Relaxed crystal structures

AlNbBr8 (Cmcm), relaxed in r2SCAN+rVV10:
{"group": "Cmcm", "cell": {"a": 8.193, "b": 17.986, "c": 8.574}, "sites": [["Al", "4c", 0, 0.1859, 0.25], ["Nb", "4c", 0, 0.3922, 0.25], ["Br", "8f", 0, 0.1166, 0.0294], ["Br", "8f", 0, 0.3695, 0.5336], ["Br", "8g", 0.2203, 0.2709, 0.25], ["Br", "8g", 0.226, 0.4765, 0.25]]}

AlNbCl8 (Cmcm), relaxed in r2SCAN+rVV10:
{"group": "Cmcm", "cell": {"a": 7.674, "b": 17.069, "c": 8.124}, "sites": [["Al", "4c", 0, 0.1853, 0.25], ["Nb", "4c", 0, 0.3922, 0.25], ["Cl", "8f", 0, 0.119, 0.0326], ["Cl", "8f", 0, 0.3699, 0.5303], ["Cl", "8g", 0.216, 0.2708, 0.25], ["Cl", "8g", 0.2266, 0.4748, 0.25]]}

(NO2)NbF6 (Cmmm), relaxed in r2SCAN+rVV10:
{"group": "Cmmm", "cell": {"a": 6.788, "b": 6.868, "c": 5.567}, "sites": [["Nb", "2a", 0, 0, 0], ["N", "2c", 0.5, 0, 0.5], ["O", "4j", 0, 0.3378, 0.5], ["F", "4i", 0, 0.2758, 0], ["F", "8o", 0.1956, 0, 0.2461]]}

NbSeCl3 (P2/c), relaxed in r2SCAN+rVV10:
{"group": "P2/c", "cell": {"a": 6.255, "b": 6.715, "c": 11.932, "beta": 98.67}, "sites": [["Nb", "4g", 0.0732, 0.145, 0.1459], ["Se", "4g", 0.1719, 0.429, 0.3016], ["Cl", "4g", 0.1563, 0.1793, 0.5446], ["Cl", "4g", 0.2508, 0.0507, 0.8046], ["Cl", "4g", 0.3612, 0.2905, 0.0673]]}

NbOBr2Cl (P-421m), relaxed in r2SCAN+rVV10:
{"group": "P-42_1m", "cell": {"a": 11.41, "c": 3.873}, "sites": [["Nb", "4e", 0.1211, 0.6211, 0.206], ["O", "4e", 0.11, 0.61, 0.7462], ["Cl", "4e", 0.3985, 0.8985, 0.74], ["Br", "8f", 0.3331, 0.6033, 0.2527]]}
